Relaxed surfaces of Nb6Mn6ZnSi4Ga (P3)

Miller indices refer to the conventional cell with roughly a = 6.6 Å, c = 7.2 Å. A slab's termination, or an adsorbate's site, needn't be the most stable one. Unless it was free, the lattice is the bulk crystal's, which may come from another functional.

A (10-11) slab (3 Ga, 18 Mn, 18 Nb, 12 Si and 3 Zn atoms, net moment 47.5 μB), relaxed in r2SCAN with the first 18 atoms held:
54
Lattice="6.5954 0 0 3.2977 9.1462 0 0 0 27.4356" pbc="T T F"
Ga 6.595 4.599 11.873
Nb 7.969 6.928 11.851
Zn 3.298 2.005 12.236
Nb 7.139 1.98 12.242
Mn 2.493 4.31 12.236
Mn 5.763 8.86 12.252
Nb 4.635 6.293 12.645
Si 3.298 8.57 12.61
Mn 4.947 3.397 13.378
Nb 4.693 0.509 14.081
Si 6.595 7.382 14.098
Mn 2.454 2.526 14.467
Si 3.298 4.81 14.479
Nb 7.182 4.807 14.504
Mn 9.059 7.095 14.459
Si 6.595 2.221 14.847
Nb 4.657 9.068 14.816
Mn 4.964 6.195 15.585
Ga 3.233 8.199 7.245
Zn 6.868 5.529 7.422
Nb 1.37 1.27 7.669
Mn 5.758 7.892 7.734
Mn 5.793 3.322 7.874
Nb 3.909 5.564 7.963
Si 3.329 2.965 8.053
Nb 4.697 0.72 8.334
Mn 8.285 6.997 8.89
Nb 8.015 4.106 9.607
Si 6.576 1.818 9.73
Mn 5.797 5.972 9.804
Mn 2.463 1.501 9.966
Si 6.562 8.313 10.022
Nb 3.884 8.368 10.067
Nb 4.626 3.485 10.407
Si 3.307 5.797 10.423
Mn 4.938 0.57 11.112
Ga 3.283 1.012 16.301
Nb 4.665 3.357 16.299
Mn 2.496 5.298 16.744
Zn 3.327 7.641 16.72
Nb 7.151 7.55 16.673
Mn 5.795 0.806 16.772
Si 6.602 4.993 17.002
Nb 1.368 2.707 17.113
Mn 4.967 9.039 18.04
Nb 4.786 6.128 18.455
Si 3.433 3.895 18.689
Nb 3.94 1.259 18.797
Mn 5.875 3.575 18.93
Mn 9.076 8.039 19.011
Si 6.516 1.232 19.141
Nb 7.953 5.494 19.098
Si 6.638 7.797 19.358
Mn 1.709 2.648 19.902

A (2-1-12) slab (5 Ga, 30 Mn, 30 Nb, 20 Si and 5 Zn atoms, net moment 79.9 μB), relaxed in r2SCAN with the first 30 atoms held:
90
Lattice="9.7226 0 0 0 11.4236 0 0 0 25.6921" pbc="T T F"
Nb 6.958 2.337 10.844
Nb 2.071 3.316 10.801
Nb 2.047 8.087 10.827
Nb 6.983 9.065 10.817
Si 4.327 1.904 11.033
Si 9.182 3.808 11.028
Si 9.181 7.616 11.027
Ga 4.327 9.52 11.033
Zn 0.768 0 12.236
Mn 3.209 5.734 12.246
Si 5.643 5.712 12.249
Mn 8.052 11.422 12.253
Nb 0.388 5.732 12.624
Nb 5.255 0.021 12.689
Mn 2.663 1.417 12.837
Mn 7.511 4.269 12.838
Mn 7.51 7.155 12.84
Mn 2.636 9.984 12.865
Nb 9.532 2.375 13.25
Nb 4.746 3.354 13.24
Nb 9.556 9.028 13.224
Nb 4.721 8.049 13.267
Si 6.944 1.904 13.45
Ga 2.09 3.808 13.456
Si 2.09 7.616 13.456
Si 6.945 9.52 13.451
Mn 0.972 0.023 14.668
Si 3.406 0 14.672
Mn 5.815 5.71 14.675
Zn 8.253 5.712 14.659
Zn 5.365 11.42 7.011
Si 0.43 5.731 7.278
Mn 7.749 5.745 7.472
Mn 2.949 11.42 7.542
Mn 2.343 4.3 7.922
Mn 2.353 7.129 7.921
Mn 7.281 1.358 7.963
Mn 7.255 10.027 7.987
Nb 4.883 5.765 8.052
Nb -0.001 11.403 8.1
Ga 6.562 3.721 8.376
Si 1.664 1.958 8.453
Nb 4.281 2.292 8.499
Nb 9.245 3.454 8.477
Si 6.58 7.697 8.464
Nb 9.225 7.997 8.49
Nb 4.337 9.105 8.455
Si 1.696 9.46 8.491
Mn 5.324 0.02 9.617
Mn 0.481 5.712 9.767
Zn 2.912 5.712 9.866
Si 7.758 11.419 9.913
Nb 2.599 0.028 10.239
Mn -0.001 1.431 10.35
Mn 4.886 4.283 10.346
Nb 7.481 5.729 10.275
Mn 4.905 7.118 10.351
Mn 0.001 9.995 10.362
Nb 7.83 0.019 15.081
Nb 2.983 5.73 15.123
Mn 5.303 1.407 15.339
Mn 0.432 4.291 15.33
Mn 0.458 7.107 15.315
Mn 5.307 10.018 15.329
Nb 7.33 3.323 15.626
Nb 7.291 8.085 15.628
Nb 2.519 9.054 15.623
Nb 2.495 2.343 15.657
Si 9.58 1.898 15.809
Si 4.713 3.824 15.808
Si 4.707 7.602 15.804
Ga 9.577 9.521 15.809
Mn 8.414 5.705 17.156
Mn 3.54 11.415 17.154
Si 1.131 5.7 17.259
Zn 6.002 11.411 17.329
Nb 0.838 0.016 17.413
Nb 5.652 5.742 17.39
Mn 7.972 1.429 17.71
Mn 3.086 4.287 17.71
Mn 3.086 7.119 17.707
Mn 7.957 9.98 17.742
Nb 5.049 2.445 17.903
Nb 0.311 3.266 17.898
Nb 0.279 8.101 17.924
Nb 5.09 8.933 17.904
Si 2.499 1.92 18.323
Si 7.361 7.618 18.308
Si 2.487 9.48 18.297
Ga 7.311 3.81 18.42

A (11-22) slab (5 Ga, 30 Mn, 30 Nb, 20 Si and 5 Zn atoms, net moment 79.9 μB), relaxed in r2SCAN with the first 30 atoms held:
90
Lattice="9.7226 0 0 0 11.4236 0 0 0 25.6938" pbc="T T F"
Nb 5.785 3.354 10.786
Nb 5.81 8.049 10.814
Nb 0.904 9.028 10.836
Nb 0.928 2.375 10.862
Si 3.552 1.904 11.029
Si 8.407 3.808 11.034
Si 8.406 7.616 11.035
Ga 3.552 9.52 11.029
Si 7.106 0 12.236
Zn 2.23 5.712 12.249
Mn 4.671 5.734 12.24
Mn 9.538 11.422 12.258
Nb 2.587 0.02 12.659
Nb 7.514 5.733 12.658
Mn 5.217 1.417 12.831
Mn 0.357 4.269 12.844
Mn 0.358 7.155 12.845
Mn 5.244 9.984 12.86
Nb 8.047 2.337 13.236
Nb 8.022 9.065 13.209
Nb 3.141 3.316 13.259
Nb 3.165 8.087 13.285
Si 0.921 1.904 13.458
Ga 5.789 3.808 13.452
Si 5.789 7.616 13.452
Si 0.922 9.52 13.457
Zn 4.467 0 14.672
Mn 6.908 0.023 14.663
Mn 2.053 5.71 14.681
Si 9.343 5.712 14.659
Zn 7.32 5.724 7.012
Si 2.608 11.409 7.261
Mn 0.006 5.751 7.547
Mn 5.009 11.415 7.493
Mn 0.654 1.375 7.89
Mn 0.67 10.01 7.913
Mn 5.476 4.312 8.003
Mn 5.469 7.112 8.001
Nb 3.054 5.759 8.088
Nb 7.815 11.406 8.064
Si 6.176 1.972 8.433
Ga 1.333 3.743 8.377
Nb 3.512 9.145 8.444
Nb 3.555 2.243 8.478
Nb 8.369 3.407 8.498
Si 1.32 7.681 8.482
Nb 8.394 8.04 8.51
Si 6.152 9.445 8.469
Mn 7.414 5.712 9.642
Mn 2.518 0.019 9.75
Si 4.988 5.71 9.913
Zn 0.083 11.42 9.865
Nb 5.285 0.031 10.253
Mn 3.017 4.285 10.34
Nb 0.379 5.728 10.259
Mn 3.005 7.114 10.343
Mn 7.84 1.433 10.356
Mn 7.835 9.994 10.367
Nb 0.063 0.018 15.093
Nb 4.868 5.731 15.118
Mn 2.565 1.42 15.308
Mn 7.421 7.096 15.348
Mn 2.565 10.003 15.3
Mn 7.445 4.298 15.362
Nb 0.523 3.342 15.609
Nb 0.554 8.058 15.615
Nb 5.372 9.028 15.638
Nb 5.396 2.367 15.669
Si 8.031 1.88 15.807
Si 3.146 3.81 15.812
Si 3.149 7.614 15.811
Ga 8.03 9.538 15.804
Mn 9.187 5.715 17.144
Si 1.876 11.409 17.232
Mn 4.325 11.412 17.164
Nb 7.021 0.018 17.414
Nb 2.222 5.74 17.392
Zn 6.734 5.688 17.358
Mn 9.632 1.405 17.734
Mn 4.767 4.265 17.701
Mn 4.773 7.134 17.697
Mn 9.651 9.991 17.745
Nb 2.773 2.381 17.889
Nb 7.607 3.19 17.916
Nb 7.628 8.164 17.935
Nb 2.743 8.992 17.893
Si 5.353 1.908 18.333
Si 0.527 7.63 18.3
Si 5.37 9.489 18.306
Ga 0.567 3.806 18.413

A (0001) slab (2 Ga, 12 Mn, 12 Nb, 8 Si and 2 Zn atoms, net moment 33.1 μB), relaxed in r2SCAN with the first 18 atoms held:
36
Lattice="6.5954 0 0 -3.2977 5.7118 0 0 0 27.2679" pbc="T T F"
Mn 1.666 0.001 10.954
Mn 5.761 1.442 10.954
Si 3.298 1.904 10.954
Si 0 3.808 10.952
Mn 2.466 4.268 10.954
Zn 0 0 12.734
Nb 1.36 2.396 12.718
Nb -1.903 3.337 12.718
Nb 0.543 5.691 12.718
Mn -0.805 1.439 14.534
Ga 3.298 1.904 14.533
Si 0 3.808 14.534
Mn 2.454 4.295 14.534
Mn -1.649 5.689 14.534
Si 0 0 16.326
Nb 1.337 2.358 16.339
Nb -1.924 3.375 16.339
Nb 0.587 5.69 16.339
Ga 3.298 1.904 7.339
Mn -0.796 1.473 7.393
Si 0 3.808 7.45
Mn 2.42 4.286 7.393
Mn -1.624 5.665 7.393
Si 0 0 9.167
Nb 1.349 2.347 9.207
Nb -1.939 3.37 9.207
Nb 0.591 5.706 9.207
Si 3.298 1.904 18.027
Si 0 3.808 18.06
Mn -0.811 1.406 18.213
Mn 2.486 4.307 18.213
Mn -1.675 5.711 18.213
Nb 3.9 0.01 19.646
Nb 1.356 2.329 19.646
Nb 4.637 3.373 19.646
Zn 0 0 20.25

A (01-11) slab (3 Ga, 18 Mn, 18 Nb, 12 Si and 3 Zn atoms, net moment 47.3 μB), relaxed in r2SCAN with the first 18 atoms held:
54
Lattice="6.5954 0 0 -3.2977 9.1462 0 0 0 27.421" pbc="T T F"
Mn -1.632 7.748 11.851
Nb 1.395 1.464 12.606
Ga 0 3.776 12.591
Mn 2.493 4.067 12.953
Nb 0.587 6.388 12.967
Si 3.298 6.365 12.959
Mn 2.466 8.65 12.98
Nb 4.657 2.051 13.34
Si 0 8.936 13.34
Mn -1.649 4.98 14.095
Si 0 0.98 14.827
Nb -1.924 7.834 14.776
Mn 2.463 1.269 15.187
Nb 0.543 3.56 15.227
Zn 3.298 3.56 15.202
Mn 2.454 5.85 15.184
Si 0 6.154 15.565
Nb 1.337 8.469 15.57
Mn 1.716 4.172 7.543
Ga 3.294 0.158 7.958
Si -0.075 2.771 8.311
Nb 1.37 6.996 8.341
Mn 5.795 0.424 8.399
Mn -0.714 5.113 8.514
Nb 3.939 2.837 8.689
Si 3.438 5.438 8.733
Nb -1.847 7.648 9.023
Mn 1.685 1.453 9.435
Nb 1.41 4.239 10.313
Si 0.008 6.537 10.448
Zn 0.015 0.049 10.722
Mn -0.839 2.347 10.656
Mn 2.496 6.839 10.696
Nb 0.546 9.133 10.781
Si 3.283 2.562 11.141
Nb 4.619 4.892 11.125
Mn 4.941 2.124 16.326
Nb 4.672 5.02 17.02
Ga 3.305 7.347 17.02
Si 3.27 0.727 17.422
Nb 0.593 0.803 17.384
Mn 2.469 3.052 17.471
Mn -0.765 7.517 17.624
Si -0.015 3.361 17.721
Nb 1.375 5.633 17.811
Mn 1.688 8.583 18.592
Nb 4.737 2.251 19.133
Si 3.327 4.521 19.367
Nb 3.927 7.145 19.526
Mn -0.801 4.855 19.586
Mn 2.455 0.277 19.692
Nb 1.363 2.79 19.775
Zn 0.266 7.069 20.005
Si 0.002 0.582 20.061

A (10-10) slab (2 Ga, 12 Mn, 12 Nb, 8 Si and 2 Zn atoms, net moment 33.3 μB), relaxed in r2SCAN with the first 14 atoms held:
36
Lattice="6.5954 0 0 0 7.1435 0 0 0 24.7655" pbc="T T F"
Nb 4.635 3.595 10.745
Nb 4.657 7.118 10.707
Ga 0 1.79 11.199
Si 0 5.353 11.199
Mn 2.493 1.791 11.664
Mn 2.463 5.354 11.661
Mn 4.947 1.791 13.126
Nb 0.587 3.595 13.125
Si 3.298 3.582 13.103
Mn 4.964 5.354 13.102
Nb 0.543 7.118 13.124
Zn 3.298 7.134 13.103
Mn 2.454 1.791 14.52
Mn 2.466 5.354 14.547
Zn 0.188 7.134 7.067
Si 6.56 3.58 7.33
Mn 1.779 1.95 7.401
Mn 1.789 5.189 7.396
Nb 3.84 0.002 7.574
Nb 3.935 3.567 7.617
Mn 5.767 1.662 8.711
Mn 5.783 5.477 8.737
Si 3.32 5.353 9.348
Si 3.315 1.788 9.362
Nb 1.367 3.596 9.732
Nb 1.373 7.117 9.699
Si 0.002 1.784 14.982
Si 6.58 5.359 14.973
Nb 4.693 3.586 15.485
Nb 4.702 7.128 15.546
Nb 1.375 3.611 16.315
Nb 1.377 7.107 16.316
Si 3.284 5.351 16.898
Ga 3.268 1.794 17.013
Mn 5.899 5.332 17.422
Mn 5.998 1.805 17.453

A (10-12) slab (4 Ga, 24 Mn, 24 Nb, 16 Si and 4 Zn atoms, net moment 66.9 μB), relaxed in r2SCAN with the first 27 atoms held:
72
Lattice="6.5954 0 0 0 13.4732 0 0 0 26.8738" pbc="T T F"
Si 3.298 1.223 11.407
Si 0 7.965 11.415
Zn 0 3.783 11.909
Nb 3.841 3.757 11.906
Nb 0.587 10.518 11.948
Si 3.298 10.53 11.925
Ga 3.298 6.351 12.425
Si 0 13.083 12.418
Mn 5.79 5.957 12.672
Mn 2.463 12.692 12.663
Nb 1.395 1.76 13.154
Nb 4.672 8.555 13.175
Mn 1.649 4.718 13.447
Mn 4.964 11.47 13.427
Nb 4.657 0.962 13.653
Nb 1.337 7.693 13.714
Mn 5.751 3.536 14.186
Mn 2.466 10.245 14.193
Si 3.298 3.122 14.444
Si 0 9.854 14.435
Nb 0.543 12.387 14.934
Zn 3.298 12.413 14.937
Si 0 5.687 14.954
Nb 3.885 5.675 14.976
Si 3.298 8.24 15.446
Ga 0 1.508 15.453
Mn 5.761 7.849 15.691
Mn 1.784 1.18 7.417
Nb 1.36 3.941 7.907
Nb 4.612 10.774 7.933
Mn 2.398 6.431 8.222
Si 6.545 6.089 8.33
Mn 5.705 13.242 8.256
Si 3.26 12.864 8.365
Zn 3.397 8.584 8.605
Si 6.508 1.984 8.771
Nb 3.877 1.878 9.022
Nb 0.649 8.539 9.028
Ga 0.177 11.176 9.265
Si 3.363 4.44 9.365
Mn 5.764 4.142 9.611
Mn 2.595 10.801 9.601
Nb 4.7 6.645 10.133
Nb 1.37 13.438 10.145
Mn 4.968 9.6 10.342
Mn 1.651 2.833 10.355
Nb 1.362 5.793 10.677
Nb 4.654 12.529 10.706
Mn 2.469 8.37 11.031
Mn 5.773 1.607 11.126
Mn 2.502 1.119 15.741
Nb 1.4 3.716 16.176
Nb 4.698 10.408 16.152
Mn 1.677 6.599 16.487
Mn 4.943 13.352 16.536
Nb 1.362 9.56 16.649
Nb 4.648 2.826 16.745
Mn 5.841 5.415 17.273
Mn 2.51 12.075 17.272
Si 3.433 5.036 17.531
Si 0.099 11.77 17.515
Nb 3.959 7.572 17.802
Nb 0.607 0.858 17.881
Si 3.215 0.795 18.101
Zn 0.103 7.632 18.179
Si 6.593 3.365 18.501
Mn 2.447 3.013 18.6
Mn 5.669 9.776 18.619
Ga 3.129 10.022 18.64
Nb 1.367 5.471 18.905
Nb 4.66 12.285 18.938
Mn 5.107 1.56 19.439

A (11-20) slab (4 Ga, 24 Mn, 24 Nb, 16 Si and 4 Zn atoms, net moment 65.9 μB), relaxed in r2SCAN with the first 28 atoms held:
72
Lattice="7.1435 0 0 0 11.4236 0 0 0 27.221" pbc="T T F"
Mn 1.791 1.417 11.805
Mn 5.354 1.444 11.817
Mn 1.791 9.984 11.844
Mn 5.354 9.981 11.814
Si 3.582 0 12.649
Zn 7.134 0 12.649
Ga 1.79 3.808 12.649
Si 5.353 3.808 12.649
Si 1.79 7.616 12.649
Si 5.352 7.616 12.649
Nb 3.595 5.733 13.236
Nb 7.118 5.732 13.192
Nb 3.595 2.337 14.022
Nb 7.118 2.375 14.043
Nb 7.118 9.028 14.008
Nb 3.595 9.065 13.985
Mn 1.791 0.023 14.298
Mn 5.354 11.422 14.315
Mn 1.791 4.272 15.141
Mn 5.354 4.269 15.112
Mn 1.791 7.129 15.102
Mn 5.354 7.155 15.114
Si 1.79 1.904 15.946
Si 5.352 1.904 15.946
Si 3.582 5.712 15.946
Zn 7.134 5.712 15.946
Ga 1.79 9.52 15.946
Si 5.353 9.52 15.946
Nb 7.083 9.228 7.541
Nb 3.626 9.435 7.508
Mn 1.57 0.021 7.644
Nb 3.572 2.023 7.557
Nb 7.14 2.234 7.589
Mn 5.558 0.004 7.673
Mn 1.986 7.249 8.344
Mn 1.978 4.144 8.388
Mn 5.161 4.136 8.379
Mn 5.166 7.293 8.372
Zn 7.133 5.706 8.842
Si 1.785 1.861 9.411
Si 5.358 1.864 9.406
Si 3.58 5.708 9.447
Ga 1.787 9.554 9.39
Si 5.352 9.562 9.417
Nb 3.597 0.02 9.959
Nb 7.119 0.017 9.974
Nb 3.596 3.336 10.704
Nb 7.12 3.342 10.67
Nb 3.592 8.06 10.738
Nb 7.117 8.065 10.708
Mn 1.597 5.73 10.885
Mn 5.537 5.711 10.906
Nb 3.603 0.009 16.418
Nb 7.114 0.036 16.516
Nb 3.583 3.36 17.242
Nb 7.11 8.048 17.282
Nb 7.125 3.224 17.398
Nb 3.601 8.175 17.412
Mn 1.811 5.697 17.583
Mn 5.323 5.739 17.59
Mn 2.147 1.32 18.394
Mn 4.982 1.384 18.449
Mn 1.4 9.982 18.515
Mn 5.722 10.004 18.46
Si 3.57 10.814 19.004
Si 5.318 3.819 19.24
Si 1.753 7.575 19.229
Si 5.395 7.642 19.28
Zn 0.004 0.632 19.351
Ga 1.81 3.747 19.37
Nb 7.105 5.702 19.543
Nb 3.609 5.754 19.562

A (2-1-11) slab (4 Ga, 24 Mn, 24 Nb, 16 Si and 4 Zn atoms, net moment 64.3 μB), relaxed in r2SCAN with the first 27 atoms held:
72
Lattice="9.7226 0 0 3.0115 9.2444 0 0 0 26.7241" pbc="T T F"
Nb 1.311 0.978 11.168
Si 3.933 0.503 11.372
Si 1.695 3.584 11.371
Mn 5.992 4.378 11.376
Nb 8.822 3.49 11.849
Nb 6.051 7.281 11.882
Mn 8.255 0.686 12.106
Mn 3.209 7.609 12.142
Zn 10.49 7.616 12.118
Nb 3.915 2.868 12.605
Ga 6.564 2.412 12.872
Si 4.327 5.494 12.872
Mn 8.618 6.255 12.885
Nb 11.425 5.334 13.346
Nb 8.61 9.186 13.378
Si 0.395 0.287 13.624
Mn 2.827 0.27 13.609
Mn 1.131 2.605 13.611
Nb 6.56 4.789 14.162
Si 9.182 4.313 14.366
Si 6.944 7.394 14.365
Mn 11.24 8.188 14.37
Nb 4.348 7.3 14.843
Nb 8.288 1.846 14.876
Zn 3.005 2.181 15.112
Mn 5.446 2.175 15.136
Mn 3.781 4.496 15.1
Si 2.568 1.885 7.542
Mn 5.049 1.835 7.639
Nb 7.787 1.676 7.672
Mn 3.336 4.232 7.681
Mn 0.631 0.637 8.315
Si 9.135 8.965 8.26
Si 11.457 5.971 8.438
Nb 8.941 6.375 8.411
Nb 10.586 3.489 8.922
Nb 6.564 9.049 8.928
Zn 5.359 3.841 9.024
Mn 6.129 6.192 9.044
Mn 7.825 3.851 9.088
Nb 11.327 8.364 9.59
Ga 4.268 7.823 9.683
Si 8.817 1.711 9.95
Mn 3.401 2.45 9.874
Nb 6.181 1.525 10.356
Nb 3.379 5.349 10.416
Mn 10.275 5.674 10.618
Mn 8.599 8.036 10.575
Si 7.86 5.711 10.692
Nb 9.116 6.664 15.661
Si 6.556 0.037 15.823
Ga 2.05 6.209 15.804
Mn 1.124 0.787 15.886
Nb 10.851 3.718 16.285
Nb 6.953 9.115 16.348
Si 5.688 4.098 16.572
Mn 6.347 6.417 16.617
Mn 8.161 4.196 16.734
Nb 11.847 8.559 17.031
Si 9.153 1.921 17.335
Mn 3.834 2.836 17.459
Si 4.731 8.098 17.455
Nb 6.591 1.854 17.663
Nb 3.769 5.656 17.665
Mn 10.572 5.921 18.064
Mn 9.265 8.375 18.167
Nb 1.785 1.4 18.285
Zn 8.062 6.163 18.435
Ga 4.437 0.838 18.892
Si 2.145 3.945 18.869
Nb 9.28 3.787 19.035
Mn 6.207 4.346 18.974

A (11-21) slab (4 Ga, 24 Mn, 24 Nb, 16 Si and 4 Zn atoms, net moment 65 μB), relaxed in r2SCAN with the first 26 atoms held:
72
Lattice="9.7226 0 0 -3.0115 9.2444 0 0 0 26.7241" pbc="T T F"
Ga 3.552 2.127 11.351
Si 5.789 5.208 11.351
Mn 1.487 5.977 11.37
Nb -1.302 5.089 11.808
Nb 1.469 8.88 11.842
Zn 9.716 0.005 12.105
Mn -0.749 2.327 12.096
Mn 4.266 9.237 12.094
Nb 3.533 4.518 12.605
Mn -1.123 7.901 12.848
Si 0.922 4.036 12.851
Si 3.158 7.118 12.852
Nb 5.746 6.984 13.346
Nb 1.85 1.592 13.378
Mn 4.671 1.888 13.614
Si 7.106 1.9 13.594
Mn 6.336 4.209 13.578
Nb 0.96 6.388 14.121
Ga -1.696 5.937 14.345
Si 0.541 9.018 14.345
Mn 8.972 0.543 14.364
Nb -0.768 3.445 14.836
Nb 3.172 8.9 14.802
Mn 2.029 3.803 15.088
Zn 4.467 3.815 15.099
Mn 3.725 6.138 15.09
Si 4.912 3.451 7.514
Mn 2.435 3.41 7.636
Mn 4.134 5.794 7.635
Nb -0.283 3.287 7.658
Si 1.34 1.313 8.267
Mn 6.833 2.213 8.323
Ga 5.764 7.634 8.262
Nb -1.362 7.989 8.355
Nb 3.958 1.362 8.893
Nb 6.617 5.081 8.886
Zn 2.101 5.449 8.988
Mn -0.366 5.47 9.074
Mn 1.418 7.823 9.055
Nb 8.839 0.758 9.602
Si 6.23 0.21 9.724
Mn 4.087 4.087 9.838
Si 8.38 3.328 9.921
Nb 1.264 3.172 10.36
Nb 4.074 7.003 10.385
Mn 1.882 0.391 10.559
Mn 6.929 7.304 10.579
Si -0.36 7.328 10.664
Nb 6.2 2.563 11.138
Nb -1.659 8.313 15.66
Si 0.927 1.67 15.809
Si 5.439 7.836 15.776
Mn 6.353 2.397 15.86
Nb 3.518 1.524 16.332
Nb 6.311 5.376 16.294
Si 1.792 5.713 16.539
Mn 1.113 8.025 16.581
Mn -0.677 5.793 16.735
Nb 8.422 0.904 17.01
Si 8.019 3.519 17.315
Mn 3.662 4.493 17.417
Ga 5.769 0.457 17.555
Nb 3.764 7.25 17.604
Nb 0.925 3.474 17.653
Mn 6.627 7.562 18.012
Mn 1.312 0.77 18.161
Nb 5.598 3.06 18.308
Zn -0.597 7.758 18.413
Si 3.059 2.549 18.774
Si 5.336 5.601 18.882
Mn 1.286 6.009 18.936
Nb 7.918 5.387 19.013

A (01-12) slab (4 Ga, 24 Mn, 24 Nb, 16 Si and 4 Zn atoms, net moment 67.3 μB), relaxed in r2SCAN with the first 27 atoms held:
72
Lattice="6.5954 0 0 0 13.4732 0 0 0 26.8992" pbc="T T F"
Si 3.298 2.563 11.422
Si 0 9.295 11.43
Si 3.298 6.742 11.922
Nb 0.587 6.767 11.922
Zn 0 13.468 11.938
Nb 3.841 0.004 11.963
Ga 0 4.178 12.432
Si 3.298 10.91 12.439
Mn 2.493 4.572 12.677
Mn 5.761 11.302 12.683
Nb 4.672 8.73 13.15
Nb 1.395 2.001 13.211
Mn 1.666 12.523 13.447
Mn 4.947 5.812 13.452
Nb 4.657 2.798 13.71
Nb 1.337 9.592 13.689
Mn 5.763 0.275 14.213
Mn 2.454 6.994 14.192
Si 3.298 0.665 14.459
Si 0 7.406 14.451
Nb 0.543 4.847 14.991
Zn 3.298 4.838 14.967
Si 0 11.585 14.95
Nb 3.885 11.61 14.95
Si 0 2.28 15.467
Ga 3.298 9.02 15.46
Mn 5.79 9.415 15.706
Mn 1.798 2.614 7.443
Nb 1.287 13.302 7.893
Nb 4.693 6.513 7.963
Mn 2.356 10.785 8.205
Mn 5.749 4.06 8.292
Si 3.293 4.434 8.332
Si 6.518 11.136 8.378
Zn 3.388 8.654 8.637
Si 6.503 1.822 8.761
Nb 3.893 1.965 9.024
Nb 0.623 8.656 9.057
Ga 3.402 12.815 9.288
Si 0.133 6.082 9.375
Mn 2.546 6.458 9.594
Mn 5.813 13.128 9.645
Nb 1.387 3.859 10.115
Nb 4.688 10.587 10.197
Mn 1.645 0.956 10.345
Mn 4.963 7.657 10.37
Nb 4.64 4.748 10.686
Nb 1.382 11.448 10.724
Mn 5.765 2.162 11.118
Mn 2.474 8.91 11.062
Mn 2.472 2.661 15.747
Nb 1.384 0.094 16.165
Nb 4.717 6.831 16.179
Mn 4.952 3.89 16.524
Mn 1.667 10.684 16.514
Nb 4.651 0.998 16.731
Nb 1.354 7.671 16.715
Mn 2.463 5.198 17.263
Mn 5.86 11.841 17.283
Si 3.457 12.233 17.518
Si 0.064 5.479 17.552
Nb 0.585 2.935 17.862
Nb 3.95 9.672 17.86
Si 3.209 3.024 18.094
Zn 0.072 9.621 18.185
Si 3.241 7.192 18.497
Ga 6.535 0.421 18.637
Mn 2.456 0.775 18.605
Mn 5.69 7.486 18.664
Nb 1.401 11.727 18.882
Nb 4.614 5.026 18.964
Mn 5.074 2.301 19.494

A (20-21) slab (4 Ga, 24 Mn, 24 Nb, 16 Si and 4 Zn atoms, net moment 63.2 μB), relaxed in r2SCAN with the first 28 atoms held:
72
Lattice="6.5954 0 0 3.2977 15.3864 0 0 0 25.3594" pbc="T T F"
Nb 0.587 1.21 10.72
Si 3.298 1.206 10.695
Ga 6.595 6.881 10.914
Nb 4.635 8.726 11.162
Mn 2.493 6.71 11.346
Mn 5.751 14.403 11.346
Mn 4.964 2.852 11.352
Nb 7.99 12.361 11.562
Si 3.298 14.221 11.798
Zn 3.298 4.504 12.014
Nb 7.139 4.482 12.027
Si 6.595 10.19 12.237
Nb 4.657 12.012 12.435
Mn 2.466 2.315 12.694
Mn 4.947 6.167 12.703
Mn 2.463 10.02 12.666
Nb 4.672 0.35 12.87
Si 6.595 2.143 13.12
Si 3.298 7.839 13.347
Nb 7.182 7.843 13.372
Ga 6.595 13.514 13.566
Nb 4.635 15.359 13.814
Mn 2.454 5.65 13.998
Mn 4.964 9.485 14.004
Mn 9.088 13.343 13.997
Nb 4.693 3.608 14.213
Si 6.595 5.468 14.45
Zn 3.298 11.137 14.666
Mn 5.91 4.684 7.45
Mn 8.319 8.432 7.532
Si 3.339 4.272 7.789
Nb 1.428 2.531 7.865
Ga 6.539 0.282 8.045
Si 6.525 9.983 7.965
Nb 3.932 9.907 8.307
Mn 2.46 0.151 8.648
Nb 4.699 2.2 8.628
Mn 5.861 7.628 8.555
Mn 8.353 11.469 8.665
Nb 1.437 5.762 8.972
Si 3.406 7.516 9.077
Zn 6.608 13.224 9.203
Nb 3.839 13.282 9.484
Si 6.6 3.599 9.663
Nb 4.675 5.374 9.821
Mn 2.467 3.362 10
Mn 5.768 11.062 10.021
Mn 8.282 14.945 9.952
Nb 8.005 9.099 10.225
Si 3.325 10.914 10.536
Nb 7.138 11.104 14.637
Si 3.34 1.422 14.823
Nb 1.398 3.226 15.114
Mn 2.449 8.927 15.335
Mn 5.806 1.376 15.431
Nb 4.685 6.961 15.496
Mn 4.954 12.881 15.512
Si 6.58 8.765 15.689
Nb 7.23 14.454 15.899
Si 3.248 14.543 16.076
Nb 7.969 6.663 16.317
Ga 3.277 4.767 16.38
Mn 1.807 0.664 16.644
Mn 5.827 4.654 16.735
Mn 9.068 12.274 16.727
Nb 4.745 10.187 16.77
Nb 4.108 2.346 17.078
Si 6.611 12.092 17.146
Nb 8.02 9.882 17.449
Si 3.322 8.09 17.537
Zn 6.88 2.509 17.593
Mn 5.877 7.716 17.885
